Relaxed structures from a DFT study of N on O's site in amorphous In-Ga-Zn oxide (In:Ga:Zn = 2:1:1)

They can include metastable forms and reference structures, such as a clean host or a free molecule. Learned potentials proposed many of the starting structures, and made any amorphous part.

A periodic cell (Ga18In36NO98Zn18, charge -1), relaxed in HSE06:
171
Lattice="13.0015 0 0 0 13.0015 0 0 0 13.0015" pbc="T T T"
O 0.531 0.425 0.004
O 3.19 1.677 0.003
O 9.204 1.734 0.033
Zn 7.23 2.88 0.147
O 12.081 6.294 0.061
In 2.657 3.624 0.212
O 0.637 4.08 0.365
O 7.778 6.333 0.44
Ga 2.214 12.641 0.374
In 9.651 12.668 0.414
O 6.546 1.012 0.507
O 11.3 11.359 0.474
In 1.103 6.39 0.574
Ga 7.834 8.17 0.725
In 3.824 8.669 0.729
O 9.615 8.709 0.66
O 4.377 10.67 0.727
O 5.65 4.027 0.82
O 3.088 5.543 0.904
Ga 9.146 5.215 0.97
Zn 4.715 1.378 1.14
O 5.37 7.395 1.053
O 1.877 8.279 1.145
O 1.17 11.247 1.345
O 11.214 3.508 1.5
O 8.337 3.698 1.7
O 12.154 8.644 1.684
Ga 9.793 2.334 1.786
In 12.58 12.646 1.799
O 3.275 0.013 1.867
Ga 0.803 9.516 1.917
O 10.734 0.658 1.971
O 8.991 11.49 2.045
In 10.503 9.957 2.086
O 2.411 3.268 2.321
In 0.121 3.5 2.434
O 9.967 6.011 2.403
O 7.285 8.855 2.382
Zn 6.979 0.765 2.505
O 0.98 5.69 2.668
Zn 7.342 10.743 2.726
In 4.228 11.338 2.733
O 5.532 2.083 2.812
Ga 2.87 5.045 2.762
O 0.408 1.347 2.851
In 6.228 4.076 2.857
Zn 11.31 7.303 2.894
Zn 2.399 1.43 2.979
In 5.665 7.608 3.137
O 4.159 9.119 3.102
O 6.109 12.115 3.112
O 8.628 1.454 3.3
O 11.678 11.284 3.336
O 4.62 5.622 3.397
O 7.323 5.672 3.711
O 10.072 8.697 3.808
O 0.96 9.451 3.757
In 9.844 12.499 3.796
Ga 9.143 5.38 3.907
O 9.907 3.796 4.414
O 3.282 1.115 4.599
O 2.442 4.716 4.645
O 8.252 11.168 4.625
Zn 5.08 1.689 4.691
O 12.897 3.482 4.661
In 0.953 6.325 4.683
O 11.91 6.581 4.697
Zn 8.352 9.181 4.681
Ga 12.9 10.642 4.716
O 3.493 11.338 4.675
O 0.748 12.272 4.833
In 12.648 1.119 4.874
In 2.819 9.391 4.881
Ga 9.444 2.096 4.999
O 5.893 3.551 5.032
O 6.582 8.08 5.066
N 10.682 0.742 5.225
Zn 11.452 4.593 5.348
O 2.552 7.394 5.276
In 4.355 4.902 5.448
Ga 2.474 12.722 5.47
O 9.344 6.271 5.564
Zn 7.335 6.371 5.618
Zn 6.768 11.931 5.564
In 10.708 8.037 5.822
O 5.871 0.505 6.008
O 11.882 9.793 6.012
O 1.234 1.421 6.19
In 1.455 3.524 6.222
O 1.508 10.206 6.489
O 8.527 2.265 6.567
Zn 6.954 3.359 6.639
O 8.902 8.859 6.564
O 3.541 3.403 6.707
O 0.999 5.732 6.776
O 3.916 9.066 6.765
In 5.917 8.81 6.915
O 4.768 6.203 7.007
O 7.381 5.26 7.217
O 6.755 10.693 7.192
O 11.248 4.588 7.284
In 2.855 7.036 7.318
O 3.018 12.617 7.358
In 4.958 0.736 7.828
In 9.381 5.556 7.79
In 12.903 10.391 7.815
O 10.765 7.167 7.911
In 9.006 10.383 7.875
In 2.987 10.545 7.975
O 12.667 12.516 8.066
In 1.295 0.885 8.206
O 6.418 2.353 8.236
O 0.471 2.913 8.199
O 9.45 12.334 8.179
In 8.289 1.097 8.316
In 12.645 5.983 8.311
Ga 3.741 3.639 8.485
O 2.503 4.971 8.82
In 6.104 6.004 8.829
O 6.112 8.041 8.81
O 11.005 10.094 8.768
O 3.438 1.81 8.871
In 11.454 3.236 8.939
O 6.493 12.818 8.943
Ga 11.086 12.753 8.959
O 10.421 1.487 9.098
O 12.963 7.89 9.098
Ga 6.309 11.008 9.133
O 2.965 7.683 9.261
O 1.405 10.35 9.326
O 4.586 10.42 9.274
O 9.566 4.157 9.399
O 5.177 4.269 9.432
Ga 11.183 8.362 9.357
O 7.867 10.042 9.632
O 8.04 6.297 9.756
Zn 1.198 3.708 9.888
O 12.516 4.754 10.041
Ga 6.378 2.91 10.075
Zn 4.629 8.503 10.073
O 1.224 1.312 10.31
O 7.982 1.724 10.356
Zn 8.106 8.128 10.408
In 3.128 5.851 10.602
In 1.426 8.649 10.55
Ga 8.685 4.923 10.812
O 10.122 7.983 10.761
O 11.675 12.618 10.78
In 3.275 1.414 10.966
O 5.332 1.694 10.984
O 5.042 6.521 11.011
Zn 9.762 1.894 11.131
O 2.729 3.747 11.131
O 5.938 11.41 11.275
Ga 12.805 0.976 11.421
O 11.666 2.448 11.358
O 7.146 4.061 11.428
In 6.809 0.303 11.492
O 1.664 6.846 11.601
O 3.564 9.226 11.617
O 12.676 9.28 11.626
Zn 7.719 10.483 11.654
Zn 12.088 11.029 11.739
O 3.052 12.33 11.744
O 8.543 12.144 11.817
Ga 4.261 10.945 11.857
O 7.245 8.737 12.083
O 9.797 4.847 12.271
In 11.827 4.296 12.41
In 11.245 8.062 12.548
In 5.813 5.786 12.787
